Relaxed structures: R3m ZrCl2(0001) on P-3m1 Ho2O2Se(0001)

4 cells of ZrCl2(0001) on 3 of Ho2O2Se(0001), with [11-20] along [1-100]; the film is strained by −3.2% and −3.2% in the plane and +1.7% along its normal. The learned potential PET-MAD placed the film on the substrate, for up to three pairs of terminations. DFT then relaxed up to 6 Å on each side of the interface, with the rest of the substrate held and the rest of the film rigid, and the same atoms of each slab alone.

The interface (32 Cl, 18 Ho, 18 O, 9 Se and 16 Zr atoms), relaxed in r2SCAN+rVV10:
93
Lattice="0 6.5639 0 -5.6845 -3.282 0 0 0 60.48" pbc="T T F"
O -1.895 -1.094 7.804
O -3.79 2.188 7.804
O 0 2.188 7.804
Ho -3.791 -2.189 8.379
Ho -1.896 1.093 8.379
Ho -0.001 4.375 8.379
Se -3.79 0.002 10.379
Se -0.001 0.002 10.379
Se -1.895 3.284 10.379
Ho -1.899 -1.095 12.379
Ho -3.794 2.187 12.379
Ho -0.004 2.187 12.379
O -3.79 -2.188 12.961
O -1.895 1.094 12.961
O 0 4.376 12.961
O -1.895 -1.094 14.652
O -3.79 2.188 14.652
O 0 2.188 14.652
Ho -3.79 -2.188 15.214
Ho -1.895 1.094 15.214
Ho 0 4.376 15.214
Se -3.79 0 17.178
Se 0 0 17.178
Se -1.895 3.282 17.178
Ho -1.895 -1.094 19.143
Ho -3.79 2.188 19.143
Ho 0 2.188 19.143
O -3.79 -2.188 19.705
O -1.895 1.094 19.705
O 0 4.376 19.705
O -1.895 -1.094 21.396
O -3.79 2.188 21.396
O 0 2.188 21.396
Ho -3.79 -2.188 21.959
Ho -1.895 1.094 21.959
Ho 0 4.376 21.959
Se -3.788 -0.001 23.925
Se -0.002 -0.001 23.925
Se -1.895 3.284 23.925
Ho -1.894 -1.093 25.906
Ho -3.789 2.188 25.882
Ho 0 2.189 25.882
O -3.788 -2.187 26.449
O -1.895 1.095 26.451
O -0.001 4.376 26.451
Cl -1.83 -1.03 29.448
Cl -4.681 -2.672 29.481
Cl -4.665 0.607 29.478
Cl -1.826 2.263 29.477
Zr -3.719 -1.03 31.231
Zr -0.886 0.609 31.23
Zr -3.724 2.254 31.234
Zr -0.883 3.9 31.23
Cl -4.673 -2.67 32.989
Cl -1.829 -1.028 32.993
Cl -4.67 0.612 32.989
Cl -1.829 2.255 32.989
Cl -5.612 -1.031 36.054
Cl -2.77 0.61 36.054
Cl -5.612 2.251 36.054
Cl -2.77 3.892 36.054
Zr -4.665 -2.672 37.811
Zr -1.822 -1.031 37.811
Zr -4.665 0.61 37.811
Zr -1.822 2.251 37.811
Cl -5.612 -1.032 39.565
Cl -2.77 0.609 39.565
Cl -5.612 2.25 39.565
Cl -2.77 3.891 39.565
Cl -3.717 -1.031 42.641
Cl -0.875 0.61 42.641
Cl -3.717 2.251 42.641
Cl -0.875 3.892 42.641
Zr -5.612 -1.031 44.398
Zr -2.77 0.61 44.398
Zr -5.612 2.251 44.398
Zr -2.77 3.892 44.398
Cl -3.717 -1.032 46.152
Cl -0.875 0.609 46.152
Cl -3.717 2.25 46.152
Cl -0.875 3.891 46.152
Cl -4.663 -2.677 49.16
Cl -1.821 -1.036 49.16
Cl -4.663 0.605 49.16
Cl -1.821 2.246 49.16
Zr -3.716 -1.036 50.917
Zr -0.874 0.605 50.917
Zr -3.716 2.246 50.917
Zr -0.874 3.887 50.917
Cl -4.663 -2.679 52.675
Cl -1.82 -1.038 52.675
Cl -4.663 0.603 52.675
Cl -1.82 2.244 52.675

The strained slab of R3m ZrCl2(0001) alone (32 Cl and 16 Zr atoms), relaxed in r2SCAN+rVV10:
48
Lattice="0 6.5639 0 -5.6845 -3.282 0 0 0 38.4" pbc="T T F"
Cl -4.657 -2.669 7.631
Cl -1.815 -1.028 7.63
Cl -4.657 0.613 7.631
Cl -1.815 2.253 7.631
Zr -3.71 -1.026 9.391
Zr -0.869 0.615 9.391
Zr -3.71 2.256 9.392
Zr -0.868 3.897 9.392
Cl -4.659 -2.669 11.151
Cl -1.816 -1.027 11.152
Cl -4.659 0.614 11.152
Cl -1.816 2.254 11.152
Cl -5.599 -1.032 14.148
Cl -2.757 0.609 14.148
Cl -5.599 2.25 14.148
Cl -2.757 3.891 14.148
Zr -4.651 -2.674 15.905
Zr -1.809 -1.033 15.905
Zr -4.651 0.608 15.905
Zr -1.809 2.249 15.905
Cl -5.599 -1.033 17.66
Cl -2.757 0.608 17.66
Cl -5.599 2.249 17.66
Cl -2.757 3.89 17.66
Cl -3.704 -1.032 20.735
Cl -0.862 0.609 20.735
Cl -3.704 2.25 20.735
Cl -0.862 3.891 20.735
Zr -5.599 -1.033 22.492
Zr -2.756 0.608 22.492
Zr -5.599 2.249 22.492
Zr -2.756 3.89 22.492
Cl -3.704 -1.033 24.247
Cl -0.862 0.608 24.247
Cl -3.704 2.249 24.247
Cl -0.862 3.89 24.247
Cl -4.65 -2.679 27.255
Cl -1.807 -1.038 27.255
Cl -4.65 0.603 27.255
Cl -1.807 2.244 27.255
Zr -3.703 -1.038 29.011
Zr -0.86 0.603 29.011
Zr -3.703 2.244 29.011
Zr -0.86 3.885 29.011
Cl -4.649 -2.68 30.77
Cl -1.807 -1.04 30.77
Cl -4.649 0.602 30.77
Cl -1.807 2.242 30.77
